Relaxed structures: amorphous SiO2/HfO2 with an oxide layer of 50% Li and 50% Rb

Each slab has the added oxide between SiO2 below and HfO2 above. Learned potentials melted, quenched and relaxed it. DFT then relaxed only its middle, for up to 12 steps.

A slab (Hf24Li4O100Rb4Si24), relaxed in r2SCAN:
156
Lattice="10.5 0 0 0 10.5 0 0 0 29" pbc="T T F"
O 8.34 2.939 5.418
O 9.342 5.638 5.657
O 2.795 9.296 5.848
O 4.373 0.968 6.006
O 0.444 3.66 6.016
O 0.24 7.899 5.982
Si 9.357 4.074 6.104
O 2.63 5.498 6.123
O 7.881 7.636 6.379
O 5.598 9.187 6.428
O 5.832 3.13 6.547
Si 9.432 7.019 6.525
O 2.979 3.093 6.623
Si 4.148 9.952 6.554
Si 1.805 4.212 6.748
O 5.072 6.774 6.716
Si 1.552 8.604 6.721
Si 7.42 2.819 6.826
Si 4.413 2.364 6.855
Si 6.339 7.835 6.993
Si 3.541 6.37 7.171
O 8.438 3.956 7.502
O 2.469 7.542 7.586
O 0.802 9.751 7.585
O 7.462 1.465 7.76
O 9.897 6.681 8.065
O 3.784 10.035 8.146
O 1.189 4.68 8.205
O 4.423 2.023 8.443
O 3.766 5.393 8.446
O 6.7 7.83 8.57
Si 0.62 0.262 8.824
O 9.77 1.144 8.81
O 1.883 1.278 8.824
Si 3.447 0.871 9.008
Si 0.252 5.694 9.066
Si 8.202 1.289 9.214
O 6.603 5.247 9.285
Si 4.938 5.091 9.646
O 7.812 10.139 9.577
O 9.453 5.106 9.86
Si 7.213 8.633 9.89
O 1.26 6.429 10.102
O 0.489 9.813 10.123
Si 7.915 5.634 10.209
O 7.761 2.305 10.392
O 4.59 3.767 10.383
O 8.016 7.29 10.537
O 3.736 0.621 10.581
O 4.789 6.344 10.709
O 2.869 8.563 10.795
O 6.011 8.954 10.943
Li 5.35 2.308 10.971
Si 1.89 7.332 11.273
O 7.742 4.786 11.602
Si 3.086 9.986 11.566
Si 0.313 9.65 11.75
Si 7.892 3.153 11.88
O 0.674 8.05 12.075
O 1.698 10.476 12.236
Si 4.406 6.211 12.258
O 2.768 6.444 12.341
O 9.448 10.026 12.371
Si 5.559 8.94 12.479
O 6.408 2.824 12.562
O 4.199 9.799 12.711
O 9.113 2.718 12.761
O 5.205 7.441 13.007
Rb 1.793 2.901 13.13
O 4.772 4.905 13.084
Li 9.196 0.952 13.445
Rb 8.625 7.24 13.437
O 6.7 9.587 13.385
Si 5.625 3.68 13.762
O 4.532 2.73 14.422
O 6.728 4.266 14.797
Si 6.743 10.22 14.892
O 7.991 0.756 15.013
O 0.311 10.248 15.231
Rb 3.183 8.153 15.266
O 5.332 0.194 15.404
Li 8.226 2.635 15.49
O 2.223 1.851 15.615
O 7.351 8.958 15.79
Hf 4.144 1.705 16.155
Hf 9.183 10.019 16.358
Hf 1.312 0.56 16.781
Hf 6.653 4.654 16.831
O 5.661 2.824 17.056
O 8.385 3.601 17.119
O 3.235 10.353 17.05
O 9.794 1.193 17.222
O 4.859 5.514 17.213
O 7.706 6.44 17.377
O 4.669 8.053 17.535
O 0.307 9.12 17.452
Hf 6.602 8.382 17.735
O 3.427 2.411 18.004
O 8.38 9.473 18.193
Hf 9.061 2.594 18.733
O 0.671 2.929 18.733
O 5.824 9.962 18.697
Hf 3.922 9.573 18.852
O 1.536 0.224 19.05
O 7.14 1.95 19.076
Hf 5.35 2.716 19.094
O 6.475 4.653 19.053
Rb 1.239 5.731 19.148
Hf 4.808 6.106 19.082
Hf 10.131 9.52 19.293
Hf 8.094 6.042 19.397
Hf 2.192 2.076 19.521
O 6.458 7.278 19.466
Li 7.331 0.134 19.651
O 9.184 4.396 19.807
O 9.478 7.622 19.83
O 3.749 7.754 19.844
O 9.399 0.775 19.897
O 4.111 0.982 19.902
O 4.041 4.29 19.86
O 2.645 2.549 21.53
O 7.896 2.549 21.52
O 2.646 6.048 21.532
O 7.897 6.048 21.52
O 7.896 9.55 21.521
O 2.645 9.55 21.531
O 5.171 2.544 21.726
O 10.424 2.546 21.721
O 5.171 6.043 21.724
O 10.424 6.046 21.719
O 5.171 9.544 21.726
O 10.422 9.544 21.722
Hf 4.058 0.795 22.018
Hf 9.31 0.795 22.006
Hf 4.058 4.294 22.017
Hf 9.31 4.295 22.005
Hf 4.059 7.794 22.016
Hf 9.31 7.794 22.005
Hf 1.393 2.544 23.113
Hf 6.647 2.543 23.107
Hf 1.392 6.044 23.113
Hf 6.647 6.043 23.107
Hf 1.393 9.543 23.113
Hf 6.647 9.543 23.108
O 0.246 0.794 23.533
O 2.687 0.798 23.49
O 5.5 0.793 23.539
O 7.94 0.797 23.478
O 0.246 4.295 23.535
O 2.687 4.294 23.489
O 5.5 4.294 23.538
O 7.94 4.296 23.476
O 0.245 7.793 23.535
O 2.688 7.797 23.487
O 5.5 7.793 23.538
O 7.939 7.796 23.475

A slab (Hf24Li4O100Rb4Si24), relaxed in r2SCAN:
156
Lattice="10.5 0 0 0 10.5 0 0 0 28" pbc="T T F"
O 6.88 1.986 5.047
O 9.453 3.037 5.037
O 0.9 5.006 5.14
O 8.8 5.603 5.261
O 7.811 8.13 5.282
O 8.746 0.333 5.42
O 3.539 5.602 5.438
O 6.226 5.941 5.54
Si 8.409 1.913 5.623
O 4.389 0.881 5.699
O 4.967 3.49 5.746
Si 9.922 4.499 5.657
O 1.839 7.519 5.651
Si 2.026 5.938 5.904
Si 7.684 6.596 5.883
Si 5.539 1.998 5.97
O 10.185 8.838 5.97
Si 8.664 9.329 6.03
O 2.057 10.131 5.952
Si 4.941 5.082 6.057
Si 1.22 8.806 6.394
Si 3.386 0.126 6.741
O 8.416 2.32 7.194
O 10.035 4.465 7.286
O 3.985 9.291 7.427
O 5.978 1.661 7.516
O 1.813 5.718 7.505
O 7.998 6.759 7.498
O 8.048 9.364 7.551
O 4.933 5.23 7.66
O 3.024 1.074 7.984
O 1.264 8.725 8.015
O 1.68 3.224 8.083
Si 0.859 4.606 8.2
O 5.887 7.891 8.209
Si 7.259 2.281 8.309
Si 7.469 8.053 8.35
Si 4.512 8.521 8.728
Si 2.821 2.417 8.847
Li 1.385 7.021 8.824
O 6.777 3.733 8.889
Li 0.527 10.111 8.885
Si 5.275 4.369 8.958
O 4.225 3.159 9.056
O 3.327 7.415 9.17
O 7.908 1.424 9.522
O 0.637 5.207 9.632
O 8.123 7.972 9.809
O 5.104 5.336 10.226
O 4.391 9.175 10.267
O 2.304 2.14 10.358
O 10.155 0.103 10.546
Si 3.163 8.1 10.667
Si 8.599 0.868 10.918
O 1.733 8.828 10.989
Si 8.166 8.517 11.344
O 7.689 10.051 11.31
Si 4.324 5.479 11.633
Si 0.418 9.603 11.647
Rb 9.485 4.443 11.663
O 3.485 6.894 11.706
Si 2.607 2.729 11.832
O 3.389 4.15 11.865
O 9.723 8.509 11.945
O 8.743 1.873 12.091
O 7.181 7.567 12.166
O 3.321 1.488 12.693
O 5.486 5.51 12.737
O 1.259 2.634 12.772
O 0.99 10.453 12.91
Si 6.516 6.657 13.38
Si 1.859 1.236 13.51
O 7.795 5.788 13.9
O 0.485 6.65 14.204
O 5.74 7.5 14.424
Rb 4.665 9.934 14.492
Rb 4.954 3.35 14.567
Hf 9.17 6.717 14.987
Rb 9.247 1.126 15.104
O 2.033 1.212 15.062
O 2.648 5.302 15.198
Si 1.749 6.652 15.205
O 2.651 7.999 15.205
Li 4.294 6.842 15.329
O 8.573 8.443 15.498
O 9.284 5.746 16.642
O 1.185 6.707 16.813
O 3.66 3.023 16.894
O 6.216 10.057 16.908
O 6.315 3.389 16.956
O 3.602 10.171 16.973
O 1.179 3.161 17.053
O 3.793 6.632 17.131
O 1.125 10.015 17.092
Hf 2.335 1.344 17.248
O 6.752 6.631 17.232
Hf 2.642 4.746 17.27
Hf 7.613 8.719 17.292
Hf 2.586 8.445 17.352
O 8.837 2.897 17.503
Hf 7.716 4.697 17.58
O 8.762 10.466 17.638
Li 7.58 1.424 17.703
Hf 5.064 3.043 18.532
Hf 10.382 6.517 18.539
O 9.225 8.124 18.476
Hf 10.404 3.248 18.591
Hf 5.196 6.653 18.592
Hf 10.356 9.918 18.595
Hf 5.041 10.213 18.557
O 3.737 1.387 18.773
O 3.996 4.801 18.756
O 3.977 8.427 18.815
O 0.879 1.349 18.929
O 1.277 4.931 18.924
O 9.196 4.947 19.024
O 1.225 8.236 19.006
O 6.33 1.386 19.069
O 6.448 4.832 19.124
O 6.47 8.469 19.055
O 0.02 3.109 20.705
O 5.271 3.114 20.713
O 0.019 6.612 20.705
O 5.271 6.614 20.712
O 0.021 10.114 20.709
O 5.272 10.116 20.713
O 2.551 3.115 20.9
O 7.8 3.116 20.907
O 2.55 6.613 20.905
O 7.8 6.617 20.912
O 2.552 10.113 20.904
O 7.801 10.118 20.907
Hf 1.436 1.363 21.186
Hf 6.685 1.367 21.196
Hf 1.438 4.862 21.187
Hf 6.688 4.866 21.197
Hf 1.438 8.364 21.189
Hf 6.689 8.368 21.195
Hf 4.022 3.114 22.296
Hf 9.276 3.114 22.294
Hf 4.024 6.613 22.297
Hf 9.278 6.614 22.297
Hf 4.024 10.113 22.296
Hf 9.275 10.116 22.296
O 0.073 1.365 22.665
O 2.879 1.366 22.712
O 5.321 1.364 22.673
O 8.13 1.367 22.721
O 0.074 4.862 22.662
O 2.879 4.863 22.717
O 5.322 4.865 22.671
O 8.132 4.865 22.723
O 0.074 8.359 22.665
O 2.879 8.364 22.718
O 5.322 8.363 22.668
O 8.132 8.37 22.722

A slab (Hf24Li4O100Rb4Si24), relaxed in r2SCAN:
156
Lattice="10.5 0 0 0 10.5 0 0 0 29" pbc="T T F"
O 8.882 0.385 5.359
O 0.942 1.291 5.452
O 3.593 0.827 5.586
O 0.524 9.231 5.582
O 6.196 0.616 5.671
O 0.556 6.672 5.813
Si 10.387 0.167 5.939
O 2.601 3.229 6.094
Si 7.65 1.052 6.205
Si 2.325 1.642 6.195
O 7.774 2.646 6.152
O 9.667 4.363 6.31
O 2.803 8.039 6.318
Si 1.197 8.036 6.434
O 5.389 7.23 6.501
Si 4.857 0.524 6.57
O 7.023 5.058 6.575
Si 8.195 3.984 6.931
O 4.294 5.002 6.906
Si 0.125 5.529 6.88
Si 5.708 5.776 7.163
Si 4.173 8.086 7.179
Si 2.924 4.26 7.309
O 4.696 9.592 7.271
O 10.269 0.291 7.549
O 1.544 5.079 7.54
O 7.701 0.554 7.757
O 2.305 1.253 7.798
O 4.858 1.587 7.828
O 9.619 6.216 7.974
O 0.794 8.129 8.032
O 8.339 3.732 8.528
O 8.791 8.791 8.454
Si 8.999 10.402 8.459
Si 3.509 1.893 8.705
O 3.242 3.494 8.714
O 3.883 7.493 8.672
Si 9.894 7.629 8.71
O 5.988 5.991 8.75
O 9.368 1.282 9.481
Si 5.025 6.957 9.706
Si 8.703 2.695 9.797
Li 0.15 5.489 9.977
O 3.697 1.203 10.107
O 10.254 7.3 10.228
O 5.908 8.128 10.425
O 8.155 9.915 10.355
O 9.858 3.678 10.543
Li 1.361 8.395 10.467
O 7.406 2.53 10.802
O 4.197 6.014 10.751
O 1.388 2.028 10.872
O 1.663 4.761 10.975
Si 6.938 9.317 11.136
Si 2.528 0.887 11.19
O 2.041 9.895 11.209
Si 0.739 3.397 11.45
O 6.065 0.147 11.627
Rb 7.446 5.509 11.597
Si 3.045 5.324 11.702
Si 6.823 1.578 12.079
Rb 10.04 0.078 12.182
O 3.686 4.027 12.376
O 7.378 8.44 12.475
O 3.231 1.324 12.592
O 2.687 6.522 12.74
O 5.613 2.457 12.784
O 0.471 3.378 12.983
Si 4.048 2.627 13.117
O 7.942 1.347 13.152
Rb 4.24 9.238 13.256
Si 7.667 8.326 14.11
Li 1.522 3.119 14.448
Si 2.308 6.574 14.358
O 9.163 8.958 14.413
O 7.368 6.751 14.499
O 0.962 7.465 14.534
O 3.502 2.695 14.635
Li 7.742 0.494 14.727
Rb 9.753 5.128 14.686
O 2.152 5.028 14.806
O 6.637 9.343 14.833
O 1.425 0.291 15.009
O 3.472 7.391 15.146
Hf 0.405 9.186 15.417
O 4.788 0.227 15.978
Hf 3.04 1.098 16.129
O 5.02 5.184 16.23
Hf 3.276 4.327 16.428
Hf 6.713 6.12 16.428
O 7.794 4.476 16.54
O 7.561 0.812 16.641
O 1.74 2.774 16.587
O 2.175 8.946 16.678
O 7.688 7.931 16.766
O 4.295 2.643 16.937
Si 3.332 7.682 16.86
Hf 6.258 9.505 16.87
O 2.44 6.245 17.042
O 4.987 7.909 17.032
O 10.041 9.512 17.293
Hf 6.028 1.997 17.419
O 9.924 6.046 17.635
O 9.78 2.518 17.715
O 2.735 0.762 18.188
Hf 8.952 0.748 18.283
Hf 8.882 4.308 18.279
O 5.593 0.45 18.396
Hf 8.909 7.733 18.354
Hf 1.279 2.53 18.546
O 2.85 4.271 18.523
O 7.437 6.083 18.603
O 3.047 7.933 18.613
Hf 1.487 9.515 18.603
O 7.432 2.659 18.702
Hf 1.315 6.015 18.705
O 7.655 9.488 18.719
O 0.353 0.692 19.069
O 0.362 4.277 19.125
O 0.413 7.845 19.111
O 4.955 2.581 19.756
O 4.925 6.002 19.856
O 4.889 9.464 20.089
Hf 4.019 0.769 20.309
O 8.392 0.846 20.291
O 8.386 4.336 20.31
O 8.385 7.723 20.342
O 2.457 2.468 20.385
Hf 3.932 4.271 20.36
O 2.442 6.04 20.438
O 2.433 9.64 20.414
Hf 4.004 7.727 20.454
Hf 6.883 2.535 20.697
Hf 6.882 6.038 20.696
Hf 6.883 9.536 20.699
O 5.993 0.786 21.322
O 5.994 4.286 21.314
O 5.992 7.786 21.323
O 10.468 2.526 21.353
O 10.467 6.031 21.355
O 10.467 9.53 21.364
Hf 9.405 0.784 22.069
Hf 9.406 4.284 22.056
Hf 9.405 7.784 22.065
O 3.045 0.782 22.242
O 3.047 4.286 22.241
Hf 1.718 2.531 22.289
Hf 1.719 6.032 22.291
O 3.049 7.784 22.253
Hf 1.72 9.53 22.295
O 8.191 2.534 22.416
O 8.188 6.028 22.411
O 8.188 9.53 22.422
O 0.679 0.784 23.138
O 0.68 4.279 23.129
O 0.678 7.778 23.136

A slab (Hf24Li4O100Rb4Si24), relaxed in r2SCAN:
156
Lattice="10.5 0 0 0 10.5 0 0 0 28" pbc="T T F"
O 8.595 2.858 5.023
O 0.786 3.398 5.199
O 10.207 0.818 5.287
O 5.875 2.416 5.344
O 2.65 5.409 5.362
O 3.262 2.797 5.498
Si 10.053 2.413 5.625
O 3.583 8.041 5.571
O 1.741 9.798 5.563
O 4.184 0.282 5.783
Si 7.246 3.088 5.924
Si 2.167 3.931 5.903
Si 4.482 1.883 6.029
O 9.866 8.601 5.981
O 5.073 6.066 6.135
Si 0.245 10.005 6.097
O 7.181 4.684 6.207
Si 3.532 6.531 6.175
O 7.477 7.368 6.173
Si 3.209 9.513 6.159
Si 6.567 6.095 6.71
Si 8.673 8.107 7.005
O 10.048 2.59 7.235
O 7.49 2.323 7.333
O 2.063 4.099 7.537
O 4.572 2.184 7.618
O 2.935 6.519 7.696
O 0.291 10.341 7.688
O 3.147 9.309 7.761
O 8.343 9.506 7.8
Si 8.811 2.454 8.255
O 6.499 6.269 8.331
O 8.938 7.068 8.275
O 5.612 10.301 8.291
Si 2.335 5.307 8.608
Si 9.527 10.202 8.697
Si 5.093 1.288 8.846
Li 1.473 9.015 8.9
Si 4.256 9.64 8.931
O 8.731 3.757 9.148
O 9.02 1.148 9.19
O 0.956 5.65 9.407
Si 7.66 6.837 9.369
O 3.805 0.582 9.617
O 3.436 4.955 9.743
O 6.102 2.04 9.816
O 4.341 8.364 9.847
O 10.288 9.36 9.846
O 7.427 8.221 10.18
O 7.783 5.661 10.505
O 1.877 8.444 10.627
Si 8.459 4.194 10.67
Si 0.548 5.591 11.003
Si 3.411 8.314 11.232
Si 6.643 1.734 11.334
O 7.187 0.202 11.422
O 9.903 4.47 11.357
Si 3.378 5.257 11.355
Si 0.246 8.679 11.388
O 7.758 2.966 11.487
O 10.482 7.018 11.482
Si 7.636 9.058 11.628
O 3.697 6.786 11.743
O 1.828 5.011 11.805
O 9.209 9.107 11.985
O 4.401 4.315 12.11
O 3.915 9.396 12.231
O 5.421 1.964 12.36
O 0.982 9.401 12.681
O 6.863 8.4 12.831
Rb 10.384 1.892 13.123
Li 3.735 0.461 13.205
Li 5.473 9.474 13.156
Si 4.79 3.211 13.262
O 3.446 2.76 14.044
Rb 8.844 6.694 14.117
O 5.873 3.834 14.232
Si 1.257 9.308 14.29
O 5.303 0.167 14.512
Rb 4.624 6.776 14.601
O 2.685 10.018 14.598
O 1.167 7.785 14.824
O 8.247 2.799 15.14
O 0.213 10.265 15.079
Rb 7.882 10.333 15.243
O 0.792 3.12 15.428
O 2.288 5.489 15.677
Hf 2.64 3.614 15.823
Hf 4.096 10.492 15.931
Hf 6.43 3.363 16.179
Hf 9.598 3.291 16.451
O 4.836 4.669 16.644
O 4.599 1.942 16.655
Hf 1.106 6.91 16.707
O 4.556 8.726 16.704
O 7.824 4.634 16.882
O 9.908 8.427 16.903
O 9.746 1.344 17.038
O 10.294 5.337 16.975
Hf 0.583 10.264 17.106
O 2.297 0.866 17.207
O 1.908 8.732 17.511
O 7.159 2.215 17.64
O 2.544 3.574 17.926
O 2.47 6.387 18.185
O 7.601 10.047 18.277
Hf 4.052 5.081 18.4
O 7.597 6.921 18.413
Hf 3.683 8.398 18.446
Hf 3.659 1.763 18.467
Hf 8.793 5.368 18.507
Hf 8.494 1.264 18.617
Hf 8.751 8.469 18.553
Li 1.184 4.842 18.706
O 9.672 3.39 18.797
O 4.346 10.348 18.912
O 4.867 6.838 19.025
O 10.162 10.248 19.011
O 4.864 3.311 19.088
O 10.171 6.798 19.072
O 8.84 1.567 20.65
O 3.589 1.562 20.656
O 3.586 5.065 20.654
O 8.834 5.067 20.651
O 3.588 8.565 20.657
O 8.837 8.559 20.654
O 6.117 1.562 20.843
O 6.113 5.062 20.844
O 6.115 8.562 20.845
O 0.865 1.56 20.852
O 0.863 5.062 20.856
O 0.865 8.556 20.855
Hf 4.999 3.311 21.135
Hf 10.251 3.311 21.138
Hf 4.999 6.812 21.133
Hf 10.249 6.809 21.143
Hf 4.998 10.312 21.138
Hf 10.252 10.309 21.137
Hf 2.336 1.559 22.241
Hf 7.586 1.562 22.233
Hf 2.337 5.059 22.242
Hf 7.583 5.061 22.235
Hf 2.336 8.558 22.244
Hf 7.584 8.56 22.236
O 3.629 3.311 22.607
O 8.877 3.314 22.606
O 3.632 6.812 22.61
O 8.878 6.811 22.615
O 3.63 10.314 22.613
O 8.878 10.314 22.604
O 1.188 3.31 22.668
O 6.436 3.311 22.661
O 1.19 6.809 22.674
O 6.437 6.812 22.659
O 1.188 10.308 22.666
O 6.437 10.312 22.662

A slab (Hf24Li4O100Rb4Si24), relaxed in r2SCAN:
156
Lattice="10.5 0 0 0 10.5 0 0 0 28" pbc="T T F"
O 2.804 2.815 5.104
O 8.186 3.61 5.086
O 4.209 0.537 5.315
O 5.684 2.677 5.252
O 9.304 6.249 5.342
O 0.268 4.088 5.425
O 7.726 0.898 5.47
O 0.856 7.983 5.527
Si 4.201 2.12 5.677
O 6.186 9.282 5.748
Si 7.235 2.443 5.76
Si 9.264 4.665 5.759
O 3.549 8.567 5.835
O 8.827 8.846 5.768
Si 1.425 3.113 5.996
Si 9.853 7.605 6.078
Si 4.667 9.713 6.136
Si 7.643 9.903 6.161
O 0.707 1.694 6.39
Si 2.077 8.446 6.51
O 1.689 9.894 7.115
O 4.124 2.274 7.283
O 8.797 4.752 7.313
O 7.365 2.613 7.382
O 1.978 3.761 7.381
Si 0.971 0.713 7.673
O 2.145 7.383 7.743
O 10.065 7.369 7.705
O 4.688 10.034 7.724
O 7.71 10.076 7.772
Si 2.926 2.761 8.25
Si 7.881 3.848 8.3
O 10.11 0.345 8.435
O 6.376 4.506 8.529
Li 8.374 7.216 8.506
O 1.993 1.491 8.68
Si 0.854 7.152 8.708
Si 8.728 10.206 9.041
Si 4.936 9.758 9.32
O 3.758 3.479 9.405
O 0.178 5.836 9.437
O 6.117 8.651 9.531
O 8.744 3.945 9.65
O 8.678 8.703 9.622
Si 5.255 4.145 9.657
O 1.235 8.092 9.991
O 3.518 9.33 9.957
O 5.292 0.657 10.076
O 4.824 5.556 10.227
O 8.08 6.513 10.21
O 8.4 0.676 10.285
Si 9.339 5.351 10.38
O 6.023 3.117 10.639
Si 7.255 8.026 10.624
Si 2.512 8.534 10.975
Si 5.583 1.698 11.294
O 3.405 7.265 11.495
Si 4.781 6.417 11.568
O 6.124 7.292 11.639
Rb 1.112 1.527 11.768
O 7.609 9.146 11.811
Si 8.11 0.217 11.867
O 9.711 5.112 11.864
O 6.792 1.134 12.21
O 1.986 9.312 12.248
O 4.378 1.988 12.323
Rb 10.011 7.786 12.503
O 9.24 0.413 12.933
O 4.747 5.455 12.859
Rb 4.948 9.291 13.354
Rb 8.605 3.408 13.751
O 2.357 1.966 14.22
Li 1.566 9.142 14.226
Hf 4.303 2.383 14.289
O 2.729 5.744 14.379
Si 4.359 5.731 14.437
O 5.386 0.945 14.875
O 0.335 4.579 14.927
O 5.049 7.09 14.934
O 0.676 7.385 14.93
O 4.846 4.237 15.052
Si 1.282 5.863 15.075
Li 8.215 9.858 15.329
Si 2.013 1.353 15.686
O 1.609 10.324 15.699
O 3.483 1.807 16.456
O 6.693 9.391 16.477
O 1.071 2.278 16.64
O 8.944 2.783 16.652
O 1.412 5.844 16.729
O 9.416 9.294 16.678
O 6.626 5.894 16.794
O 9.364 5.952 16.838
O 4.13 9.341 16.798
Hf 5.396 0.531 16.931
O 6.171 2.475 16.924
O 4.075 5.909 16.943
Hf 10.462 4.058 16.995
Hf 5.411 7.647 16.996
Hf 10.49 7.628 16.987
Hf 5.462 4.311 17.236
Li 0.057 0.526 17.36
O 1.618 7.855 18.159
Hf 7.908 2.39 18.298
Hf 2.712 5.889 18.335
Hf 7.998 5.942 18.343
Hf 8.072 9.46 18.273
O 6.83 0.576 18.386
Hf 2.57 2.284 18.394
O 1.561 4.069 18.423
Hf 2.849 9.463 18.359
O 1.624 0.533 18.499
O 6.876 7.737 18.465
O 4.171 0.711 18.727
O 4.069 4.046 18.714
O 6.867 4.212 18.675
O 9.28 0.693 18.765
O 9.388 4.184 18.785
O 4.132 7.646 18.776
O 9.412 7.667 18.773
O 2.98 2.401 20.427
O 8.231 2.409 20.43
O 2.985 5.907 20.426
O 8.233 5.905 20.431
O 2.983 9.412 20.43
O 8.234 9.405 20.43
O 0.258 2.406 20.626
O 5.509 2.404 20.624
O 0.261 5.905 20.62
O 5.511 5.907 20.627
O 0.26 9.405 20.628
O 5.513 9.406 20.621
Hf 4.394 0.654 20.914
Hf 9.646 0.655 20.914
Hf 4.398 4.155 20.91
Hf 9.645 4.156 20.914
Hf 4.399 7.657 20.912
Hf 9.647 7.654 20.914
Hf 1.732 2.404 22.013
Hf 6.979 2.404 22.014
Hf 1.733 5.904 22.009
Hf 6.983 5.905 22.017
Hf 1.733 9.405 22.015
Hf 6.982 9.405 22.014
O 0.584 0.656 22.441
O 3.025 0.657 22.39
O 5.833 0.655 22.44
O 8.274 0.658 22.385
O 0.586 4.158 22.439
O 3.027 4.154 22.38
O 5.834 4.155 22.438
O 8.276 4.157 22.389
O 0.586 7.652 22.44
O 3.027 7.657 22.381
O 5.835 7.659 22.442
O 8.277 7.655 22.387

A slab (Hf24Li4O100Rb4Si24), relaxed in r2SCAN:
156
Lattice="10.5 0 0 0 10.5 0 0 0 28" pbc="T T F"
O 7.322 1.73 5.024
O 6.641 9.567 5.104
O 9.236 10.458 5.133
O 0.609 8.67 5.249
O 7.77 4.581 5.342
O 7.495 7.1 5.29
O 1.306 0.767 5.493
Si 7.697 0.242 5.576
O 10.034 6.24 5.555
O 2.22 6.694 5.75
O 4.83 7.526 5.692
Si 6.352 8.117 5.836
Si 0.179 10.134 5.787
Si 7.357 3.101 5.931
Si 8.454 5.959 5.932
O 3.028 2.708 5.963
Si 0.727 7.261 6.05
O 4.219 4.967 6.052
Si 3.73 6.478 6.316
O 5.844 3.1 6.548
Si 1.938 1.7 6.665
Si 4.263 3.494 6.719
O 8.655 2.882 6.859
O 7.672 0.173 7.21
O 6.643 8.289 7.419
O 0.143 10.117 7.418
O 0.671 2.4 7.465
O 8.443 6.073 7.565
O 0.541 7.594 7.65
O 2.887 0.908 7.751
O 3.634 6.554 7.914
Si 9.725 2.888 8.047
Si 7.491 9.409 8.219
O 3.903 3.24 8.311
Si 0.024 8.908 8.498
O 10.012 4.357 8.681
O 8.919 8.824 8.761
Si 3.513 1.788 8.968
Si 9.044 5.619 9.008
O 9.118 2.072 9.371
O 4.699 0.866 9.517
Si 3.626 6.78 9.457
O 6.789 9.814 9.577
O 0.957 9.368 9.725
O 4.431 8.148 9.818
O 9.99 6.666 9.866
O 7.763 5.419 9.982
O 2.112 6.888 9.98
O 2.506 2.022 10.191
O 4.34 5.565 10.232
Si 5.923 0.383 10.415
O 6.802 1.657 10.745
Si 0.775 6.703 10.844
Si 8.426 1.999 10.914
Si 1.444 9.383 11.281
Si 4.454 8.584 11.377
O 8.395 3.5 11.573
Si 7.704 4.965 11.573
O 5.459 9.84 11.637
O 0.908 5.37 11.699
O 2.963 9.05 11.711
Si 2.3 1.691 11.767
Si 4.683 5.611 11.81
O 0.62 8.052 11.813
O 1.272 0.383 11.86
Rb 8.358 8.709 11.92
O 8.97 0.944 11.95
O 6.094 4.87 12.024
O 4.854 7.232 12.225
O 1.577 2.99 12.41
O 3.637 1.412 12.585
O 3.434 4.972 12.63
O 8.422 5.95 12.589
Si 1.843 4.551 12.8
Li 10.012 5.565 13.37
Li 7.822 0.788 13.918
O 1.116 4.924 14.136
O 6.226 1.563 14.234
Hf 4.392 1.324 14.424
Rb 0.354 1.322 14.506
Rb 6.692 4.139 14.749
Rb 6.296 8.473 14.752
O 8.59 10.101 15.091
O 3.522 2.799 15.327
O 3.875 10.107 15.272
Li 1.223 4.974 15.829
Hf 8.992 9.851 16.94
O 7.747 8.077 17.027
O 10.032 1.152 17.058
O 2.559 4.939 17.093
O 5.062 4.874 17.125
O 7.787 4.988 17.056
O 10.391 5.04 17.077
O 2.553 8.161 17.148
O 5.062 8.171 17.134
O 10.29 8.23 17.082
O 4.749 1.303 17.2
Hf 3.789 3.222 17.266
Hf 3.799 9.835 17.266
Hf 8.958 6.515 17.598
Li 8.992 3.378 17.652
Hf 3.691 6.545 17.677
O 2.098 2.783 18.247
O 7.368 10.277 18.194
O 2.12 10.33 18.293
O 7.344 2.865 18.446
Hf 0.693 1.302 18.649
Hf 1.073 4.75 18.641
Hf 6.463 4.752 18.609
Hf 1.085 8.348 18.622
Hf 6.426 8.299 18.63
Hf 6.157 1.336 18.702
O 2.235 6.535 19.043
O 7.529 6.551 19.049
O 4.883 3.121 19.103
O 4.958 9.944 19.09
O 10.206 9.965 19.136
O 10.247 3.129 19.16
O 5.026 6.576 19.158
O 10.255 6.569 19.161
O 0.889 1.303 20.796
O 6.138 1.303 20.785
O 0.888 4.801 20.792
O 6.136 4.806 20.786
O 0.89 8.307 20.791
O 6.138 8.303 20.784
O 3.611 1.307 20.978
O 8.864 1.304 20.986
O 3.607 4.804 20.977
O 8.862 4.805 20.985
O 3.612 8.305 20.985
O 8.86 8.307 20.98
Hf 4.727 3.056 21.265
Hf 9.979 3.055 21.277
Hf 4.724 6.553 21.267
Hf 9.975 6.557 21.271
Hf 4.727 10.056 21.265
Hf 9.979 10.054 21.276
Hf 2.146 1.304 22.377
Hf 7.391 1.303 22.372
Hf 2.141 4.803 22.375
Hf 7.388 4.804 22.372
Hf 2.141 8.304 22.376
Hf 7.388 8.304 22.37
O 6.095 3.057 22.739
O 0.843 6.558 22.743
O 6.091 6.555 22.742
O 6.095 10.055 22.739
O 0.847 3.055 22.753
O 3.29 3.054 22.794
O 8.536 3.054 22.798
O 3.285 6.55 22.796
O 8.533 6.557 22.795
O 0.849 10.053 22.751
O 3.291 10.057 22.795
O 8.537 10.052 22.798
